Relaxed structures from a DFT study of Rh on Si's site at the 90° Shockley partial in Si (Fd-3m)

They can include metastable forms and reference structures, such as a clean host or a free molecule. Learned potentials proposed many of the starting structures, and made any amorphous part.

The defect in the dipole's cell (RhSi575, net moment 1 μB), relaxed in r2SCAN:
576
Lattice="18.8602 -18.9094 0.0129 21.0645 18.9094 -0.0214 0 0 15.3992" pbc="T T T"
Si 19.639 -16.149 0.019
Si 21.827 -15.347 0.018
Si 15.067 -13.001 0.016
Si 21.739 -12.989 0.012
Si 17.289 -12.205 0.017
Si 23.924 -12.159 0.009
Si 10.549 -9.864 0.018
Si 17.261 -9.839 0.012
Si 23.904 -9.816 0.004
Si 19.488 -9.053 0.01
Si 19.522 -6.692 0.01
Si 8.258 -5.883 0.01
Si 15.071 -5.896 0.004
Si 21.751 -5.902 0.005
Si 28.362 -5.925 0.008
Si 28.426 -3.582 0.009
Si 15.17 -3.53 0.003
Si 21.86 -3.543 0.008
Si 3.671 -2.757 0.019
Si 17.445 -2.756 0.003
Si 24.097 -2.754 0.001
Si 17.741 -0.406 0.011
Si 1.077 0.397 0.03
Si 19.981 0.398 -0.006
Si 20.261 2.748 0.004
Si 34.006 2.694 0.013
Si 7.339 2.792 -0.001
Si 13.744 2.895 0.013
Si 22.511 3.543 0.006
Si 36.217 3.541 0.006
Si 15.953 3.606 0.004
Si 29.36 5.834 0.026
Si 16.014 5.942 0.004
Si 22.617 5.902 0.003
Si 31.608 6.644 0.003
Si 18.225 6.711 0
Si 24.862 6.678 0.008
Si 24.891 9.045 0.003
Si 18.245 9.057 0
Si 20.453 9.85 -0.004
Si 27.126 9.829 0.015
Si 13.835 9.857 0.001
Si 13.808 12.209 0.01
Si 20.416 12.205 -0.007
Si 27.101 12.205 0.001
Si 22.625 12.995 -0.006
Si 22.526 15.354 -0.009
Si 3.343 -0.397 0.081
Si 7.628 0.429 0.07
Si 29.329 3.439 0.053
Si 30.609 -2.743 0.255
Si 13.35 0.612 0.261
Si 31.14 -0.53 0.731
Si 11.135 0.617 1.252
Si 33.35 -0.594 1.688
Si 11.719 -3.424 1.805
Si 10.578 2.869 1.756
Si 16.32 -16.148 1.943
Si 18.521 -15.345 1.944
Si 18.422 -12.988 1.938
Si 25.024 -12.958 1.92
Si 13.897 -12.254 1.94
Si 20.63 -12.197 1.935
Si 13.893 -9.861 1.931
Si 20.6 -9.84 1.931
Si 27.189 -9.816 1.901
Si 16.133 -9.062 1.939
Si 29.406 -9.09 1.918
Si 9.43 -9.04 1.945
Si 22.809 -9.04 1.93
Si 29.406 -6.77 1.923
Si 16.168 -6.685 1.94
Si 22.842 -6.689 1.928
Si 9.434 -6.636 1.931
Si 18.416 -5.907 1.935
Si 25.06 -5.907 1.918
Si 11.687 -5.823 1.869
Si 25.16 -3.555 1.924
Si 4.828 -3.534 1.948
Si 18.523 -3.543 1.939
Si 33.744 -2.89 1.939
Si 20.775 -2.752 1.929
Si 27.384 -2.782 1.949
Si 14.058 -2.701 1.907
Si 21.05 -0.4 1.913
Si 27.62 -0.422 1.893
Si 23.322 0.389 1.865
Si 37.702 0.401 1.915
Si 23.622 2.739 1.92
Si 4.074 2.761 1.933
Si 16.967 2.755 1.933
Si 32.732 3.387 1.936
Si 19.194 3.546 1.931
Si 25.915 3.489 1.919
Si 6.226 3.609 1.903
Si 12.712 3.732 1.917
Si 32.721 5.803 1.924
Si 19.297 5.901 1.925
Si 25.988 5.867 1.923
Si 12.733 6.04 1.923
Si 21.521 6.697 1.927
Si 8.342 6.77 1.857
Si 14.944 6.752 1.921
Si 28.265 9.031 1.94
Si 14.944 9.084 1.924
Si 21.553 9.057 1.924
Si 23.779 9.846 1.925
Si 17.148 9.85 1.922
Si 17.11 12.192 1.92
Si 23.752 12.211 1.922
Si 19.301 12.991 1.917
Si 25.976 13.009 1.926
Si 19.183 15.34 1.903
Si 21.375 16.142 1.908
Si 21.074 18.502 1.925
Si 31.591 -5.988 1.996
Si 7.053 -2.706 1.955
Si 14.531 -0.373 2.007
Si 4.476 0.414 2
Si 16.749 0.401 1.959
Si 30.377 2.681 2.05
Si 28.249 6.632 1.965
Si 31.572 -3.664 2.136
Si 6.789 -0.339 2.105
Si 29.792 0.39 2.372
Si 11.233 -0.341 3.46
Si 34.261 0.343 3.696
Si 9.467 3.684 3.691
Si 26.09 -9.068 3.834
Si 12.776 -9.03 3.848
Si 26.096 -6.74 3.844
Si 12.793 -6.631 3.825
Si 28.311 -6.037 3.846
Si 21.858 -3.549 3.849
Si 24.087 -2.759 3.846
Si 10.657 -2.648 3.753
Si 24.297 -0.404 3.827
Si 36.568 -0.416 3.792
Si 1.098 0.404 3.846
Si 26.513 0.37 3.784
Si 33.986 2.708 3.836
Si 13.685 2.783 3.822
Si 22.525 3.539 3.846
Si 36.21 3.534 3.839
Si 15.9 3.558 3.85
Si 15.99 5.912 3.846
Si 22.629 5.903 3.847
Si 9.449 6.008 3.759
Si 18.207 6.689 3.847
Si 24.876 6.683 3.845
Si 11.642 6.774 3.845
Si 18.234 9.039 3.843
Si 11.638 9.094 3.849
Si 24.909 9.06 3.845
Si 20.442 9.839 3.847
Si 20.408 12.196 3.842
Si 27.144 12.253 3.847
Si 22.615 12.986 3.843
Si 22.506 15.342 3.835
Si 18.104 16.146 3.84
Si 19.644 -16.146 3.869
Si 21.83 -15.342 3.869
Si 15.065 -13.01 3.86
Si 21.734 -12.991 3.861
Si 17.289 -12.212 3.861
Si 23.926 -12.193 3.854
Si 10.547 -9.869 3.865
Si 23.891 -9.85 3.852
Si 17.264 -9.848 3.858
Si 19.49 -9.059 3.856
Si 19.525 -6.699 3.854
Si 15.056 -5.869 3.863
Si 21.751 -5.904 3.851
Si 8.32 -5.803 3.864
Si 28.337 -3.729 3.865
Si 34.815 -3.609 3.883
Si 15.131 -3.492 3.868
Si 8.306 -3.388 3.854
Si 3.645 -2.767 3.861
Si 17.426 -2.743 3.865
Si 3.33 -0.405 3.869
Si 17.727 -0.394 3.919
Si 13.431 0.426 3.898
Si 20 0.396 3.872
Si 20.274 2.747 3.853
Si 26.985 2.7 3.882
Si 7.293 2.893 3.854
Si 29.352 5.834 3.927
Si 31.608 6.636 3.859
Si 13.854 9.822 3.863
Si 27.148 9.86 3.857
Si 13.837 12.146 3.884
Si 16.016 12.959 3.855
Si 29.317 3.44 3.998
Si 30.462 -2.859 4.065
Si 7.7 0.602 4.122
Si 29.902 -0.606 4.557
Si 9.905 0.607 5.121
Si 27.689 -0.612 5.537
Si 10.444 2.851 5.624
Si 11.709 -3.434 5.738
Si 33.411 -0.43 5.723
Si 37.698 0.396 5.71
Si 12.657 3.583 5.749
Si 8.355 6.747 5.709
Si 21.102 18.51 5.745
Si 16.298 -16.155 5.789
Si 18.506 -15.357 5.793
Si 18.412 -12.998 5.79
Si 25.022 -12.945 5.793
Si 13.941 -12.206 5.786
Si 20.621 -12.208 5.787
Si 20.588 -9.852 5.784
Si 13.916 -9.83 5.771
Si 27.194 -9.829 5.754
Si 22.796 -9.06 5.777
Si 29.399 -9.066 5.785
Si 9.428 -9.047 5.792
Si 16.152 -9.047 5.781
Si 16.183 -6.68 5.777
Si 22.818 -6.714 5.779
Si 29.398 -6.744 5.792
Si 9.432 -6.645 5.786
Si 31.602 -6.003 5.823
Si 18.428 -5.905 5.779
Si 25.029 -5.944 5.771
Si 11.68 -5.831 5.763
Si 4.808 -3.551 5.779
Si 25.092 -3.608 5.781
Si 18.539 -3.546 5.778
Si 27.299 -2.896 5.771
Si 20.792 -2.751 5.779
Si 33.702 -2.793 5.788
Si 7.02 -2.709 5.77
Si 14.019 -2.695 5.816
Si 21.069 -0.401 5.792
Si 4.313 0.407 5.822
Si 16.591 0.407 5.841
Si 23.308 0.402 5.777
Si 16.955 2.75 5.776
Si 4.076 2.772 5.782
Si 23.601 2.752 5.783
Si 19.19 3.538 5.773
Si 25.874 3.527 5.786
Si 32.859 3.511 5.794
Si 6.234 3.629 5.798
Si 12.702 5.928 5.755
Si 19.295 5.897 5.772
Si 25.972 5.894 5.783
Si 32.784 5.883 5.78
Si 14.915 6.694 5.774
Si 21.522 6.688 5.771
Si 28.226 6.669 5.821
Si 14.937 9.033 5.783
Si 21.553 9.049 5.769
Si 28.256 9.053 5.793
Si 17.144 9.815 5.77
Si 23.778 9.834 5.771
Si 17.119 12.157 5.764
Si 23.747 12.2 5.766
Si 19.304 12.987 5.766
Si 25.968 12.995 5.77
Si 19.215 15.344 5.765
Si 21.4 16.146 5.766
Si 31.582 -3.682 5.919
Si 6.523 -0.374 5.882
Si 14.268 -0.334 5.944
Si 30.635 2.684 5.901
Si 31.23 0.377 6.194
Si 9.811 -0.374 7.307
Si 10.405 -2.682 7.595
Si 24.458 -0.41 7.647
Si 26.781 0.331 7.553
Si 34.516 0.369 7.61
Si 9.463 3.674 7.584
Si 9.44 5.996 7.636
Si 19.638 -16.15 7.719
Si 21.826 -15.349 7.718
Si 15.071 -12.997 7.717
Si 21.737 -12.991 7.712
Si 17.292 -12.202 7.717
Si 23.922 -12.162 7.709
Si 10.549 -9.865 7.719
Si 17.263 -9.836 7.712
Si 23.898 -9.82 7.705
Si 12.785 -9.052 7.698
Si 19.489 -9.051 7.71
Si 26.106 -9.039 7.68
Si 12.815 -6.666 7.675
Si 19.521 -6.691 7.709
Si 26.128 -6.7 7.694
Si 8.257 -5.883 7.71
Si 15.071 -5.896 7.704
Si 21.749 -5.901 7.705
Si 28.341 -5.935 7.714
Si 28.39 -3.59 7.731
Si 34.811 -3.636 7.681
Si 8.18 -3.51 7.697
Si 15.171 -3.529 7.702
Si 21.861 -3.542 7.711
Si 3.671 -2.757 7.722
Si 17.446 -2.755 7.702
Si 24.099 -2.753 7.708
Si 17.741 -0.405 7.711
Si 36.724 -0.412 7.666
Si 1.077 0.396 7.733
Si 19.981 0.398 7.696
Si 20.26 2.748 7.704
Si 27.025 2.692 7.673
Si 34.015 2.704 7.72
Si 7.338 2.79 7.699
Si 13.744 2.893 7.711
Si 22.51 3.543 7.706
Si 36.224 3.548 7.708
Si 15.954 3.6 7.7
Si 29.362 5.825 7.731
Si 16.017 5.934 7.696
Si 22.616 5.902 7.703
Si 31.609 6.642 7.704
Si 11.645 6.737 7.675
Si 18.226 6.708 7.698
Si 24.86 6.678 7.709
Si 24.89 9.046 7.703
Si 11.643 9.058 7.68
Si 18.248 9.054 7.697
Si 13.85 9.817 7.709
Si 20.455 9.848 7.695
Si 27.124 9.832 7.717
Si 13.831 12.148 7.729
Si 20.421 12.204 7.691
Si 27.099 12.207 7.702
Si 16.022 12.938 7.68
Si 22.628 12.995 7.693
Si 22.525 15.354 7.697
Si 18.104 16.133 7.688
Si 3.343 -0.398 7.782
Si 7.627 0.427 7.77
Si 29.335 3.424 7.762
Si 30.6 -2.858 7.872
Si 13.349 0.611 7.959
Si 31.141 -0.616 8.372
Si 11.135 0.615 8.951
Si 33.343 -0.614 9.368
Si 11.719 -3.424 9.504
Si 10.577 2.866 9.456
Si 16.321 -16.149 9.646
Si 18.522 -15.346 9.645
Si 18.422 -12.989 9.639
Si 25.022 -12.961 9.619
Si 13.895 -12.257 9.64
Si 20.629 -12.198 9.636
Si 13.892 -9.863 9.631
Si 20.598 -9.842 9.631
Si 27.186 -9.823 9.6
Si 16.133 -9.063 9.639
Si 29.403 -9.101 9.614
Si 9.43 -9.04 9.644
Si 22.807 -9.042 9.631
Si 29.401 -6.783 9.62
Si 16.168 -6.686 9.64
Si 22.836 -6.691 9.629
Si 9.434 -6.636 9.63
Si 18.415 -5.907 9.636
Si 25.051 -5.909 9.62
Si 11.686 -5.823 9.569
Si 25.157 -3.558 9.636
Si 4.827 -3.534 9.65
Si 18.522 -3.543 9.639
Si 33.751 -2.906 9.625
Si 20.774 -2.752 9.631
Si 14.058 -2.701 9.606
Si 21.051 -0.4 9.615
Si 27.625 -0.433 9.596
Si 23.324 0.389 9.57
Si 37.7 0.398 9.622
Si 23.621 2.74 9.62
Si 4.073 2.76 9.633
Si 16.967 2.756 9.633
Si 32.732 3.379 9.639
Si 19.193 3.546 9.631
Si 25.914 3.489 9.62
Si 6.224 3.606 9.603
Si 12.711 3.728 9.616
Si 32.72 5.797 9.626
Si 19.296 5.901 9.626
Si 25.987 5.867 9.623
Si 12.735 6.034 9.623
Si 14.952 6.726 9.621
Si 21.52 6.697 9.627
Si 8.34 6.765 9.556
Si 14.96 9.049 9.622
Si 28.265 9.031 9.639
Si 21.553 9.057 9.624
Si 17.154 9.843 9.621
Si 23.778 9.846 9.626
Si 17.121 12.186 9.616
Si 23.752 12.211 9.623
Si 19.309 12.988 9.617
Si 25.975 13.01 9.627
Si 19.189 15.337 9.624
Si 21.379 16.141 9.622
Si 21.073 18.501 9.629
Si 31.597 -6.028 9.687
Si 27.379 -2.786 9.664
Si 7.053 -2.706 9.656
Si 14.53 -0.372 9.707
Si 4.476 0.413 9.701
Si 16.749 0.402 9.659
Si 30.388 2.626 9.748
Si 28.248 6.631 9.664
Si 31.586 -3.708 9.791
Si 6.789 -0.34 9.806
Si 29.826 0.306 10.054
Si 11.233 -0.341 11.16
Si 34.235 0.319 11.396
Si 9.466 3.681 11.391
Si 26.09 -9.071 11.532
Si 12.776 -9.032 11.547
Si 26.092 -6.745 11.541
Si 12.792 -6.631 11.524
Si 28.306 -6.046 11.54
Si 10.658 -2.648 11.452
Si 24.306 -0.405 11.529
Si 36.551 -0.423 11.491
Si 1.098 0.404 11.547
Si 26.528 0.364 11.488
Si 33.98 2.692 11.538
Si 13.685 2.783 11.524
Si 22.524 3.54 11.546
Si 36.204 3.526 11.54
Si 22.628 5.904 11.547
Si 9.448 6.005 11.459
Si 18.207 6.688 11.549
Si 24.875 6.683 11.545
Si 11.64 6.768 11.544
Si 18.235 9.038 11.546
Si 11.637 9.087 11.546
Si 24.908 9.06 11.545
Si 20.443 9.838 11.549
Si 20.409 12.194 11.545
Si 27.144 12.254 11.547
Si 16.021 12.948 11.547
Si 22.616 12.985 11.545
Si 22.509 15.342 11.543
Si 19.645 -16.147 11.57
Si 21.83 -15.343 11.57
Si 15.061 -13.015 11.56
Si 21.733 -12.992 11.561
Si 17.285 -12.216 11.561
Si 23.925 -12.195 11.554
Si 10.547 -9.871 11.564
Si 17.262 -9.85 11.558
Si 23.89 -9.852 11.552
Si 19.488 -9.061 11.556
Si 19.523 -6.701 11.555
Si 15.055 -5.87 11.563
Si 21.748 -5.905 11.554
Si 8.32 -5.803 11.564
Si 28.367 -3.741 11.572
Si 34.766 -3.623 11.6
Si 15.129 -3.492 11.568
Si 21.855 -3.55 11.551
Si 8.307 -3.388 11.554
Si 3.646 -2.766 11.565
Si 24.083 -2.76 11.551
Si 17.424 -2.743 11.565
Si 3.331 -0.405 11.571
Si 17.726 -0.393 11.62
Si 13.431 0.426 11.599
Si 19.998 0.396 11.572
Si 20.273 2.748 11.553
Si 26.987 2.696 11.581
Si 7.293 2.892 11.554
Si 15.901 3.554 11.554
Si 29.355 5.822 11.617
Si 15.992 5.907 11.554
Si 31.606 6.634 11.557
Si 13.861 9.782 11.553
Si 27.148 9.861 11.556
Si 13.859 12.098 11.551
Si 18.069 16.138 11.551
Si 29.321 3.423 11.684
Si 30.548 -2.962 11.786
Si 7.701 0.602 11.822
Si 29.938 -0.683 12.272
Si 9.906 0.607 12.822
Si 27.709 -0.63 13.233
Si 10.444 2.852 13.325
Si 31.623 -5.978 13.431
Si 11.709 -3.434 13.438
Si 33.38 -0.468 13.423
Si 37.69 0.392 13.405
Si 8.358 6.751 13.409
Si 21.096 18.51 13.443
Si 16.295 -16.158 13.489
Si 18.504 -15.358 13.493
Si 18.411 -12.999 13.49
Si 25.024 -12.942 13.493
Si 13.937 -12.21 13.485
Si 20.62 -12.209 13.487
Si 20.587 -9.853 13.484
Si 13.914 -9.833 13.471
Si 27.198 -9.823 13.452
Si 22.796 -9.061 13.477
Si 29.407 -9.06 13.481
Si 9.428 -9.047 13.49
Si 16.15 -9.049 13.481
Si 16.182 -6.681 13.477
Si 22.82 -6.715 13.479
Si 29.413 -6.73 13.477
Si 9.433 -6.646 13.486
Si 18.427 -5.906 13.479
Si 25.031 -5.947 13.47
Si 11.68 -5.831 13.463
Si 4.812 -3.551 13.48
Si 25.098 -3.613 13.478
Si 18.536 -3.547 13.478
Si 27.308 -2.908 13.465
Si 33.539 -2.856 13.48
Si 20.788 -2.751 13.479
Si 7.023 -2.709 13.47
Si 14.018 -2.695 13.516
Si 21.069 -0.402 13.49
Si 4.315 0.408 13.522
Si 16.59 0.407 13.543
Si 23.309 0.402 13.474
Si 16.955 2.75 13.481
Si 4.078 2.773 13.482
Si 23.601 2.752 13.481
Si 19.19 3.539 13.475
Si 25.875 3.526 13.483
Si 32.85 3.503 13.489
Si 6.236 3.631 13.498
Si 12.658 3.584 13.45
Si 12.702 5.93 13.456
Si 19.294 5.898 13.474
Si 25.972 5.893 13.481
Si 32.78 5.878 13.478
Si 14.914 6.698 13.48
Si 21.522 6.688 13.472
Si 28.227 6.666 13.512
Si 14.934 9.039 13.491
Si 21.553 9.049 13.471
Si 28.257 9.051 13.488
Si 17.142 9.817 13.471
Si 23.779 9.834 13.472
Si 17.114 12.159 13.465
Si 23.747 12.199 13.467
Si 19.298 12.986 13.467
Si 25.968 12.994 13.47
Si 19.196 15.343 13.466
Si 21.387 16.146 13.467
Si 6.524 -0.374 13.583
Si 14.267 -0.334 13.644
Si 30.623 2.677 13.593
Rh 31.459 -3.718 13.729
Si 31.221 0.377 13.903
Si 9.813 -0.373 15.007
Si 26.785 0.328 15.243
Si 10.407 -2.681 15.295
Si 24.46 -0.411 15.342
Si 34.505 0.351 15.297
Si 9.464 3.678 15.284
Si 9.442 6.001 15.336
Si 12.785 -9.052 15.398
Si 26.112 -9.032 15.379
Si 12.815 -6.666 15.374
Si 26.144 -6.691 15.391
Si 34.745 -3.638 15.369
Si 8.182 -3.51 15.397
Si 36.717 -0.413 15.362
Si 27.025 2.692 15.37
Si 11.646 6.744 15.375
Si 11.641 9.068 15.379
Si 16.014 12.943 15.381
Si 18.059 16.131 15.373
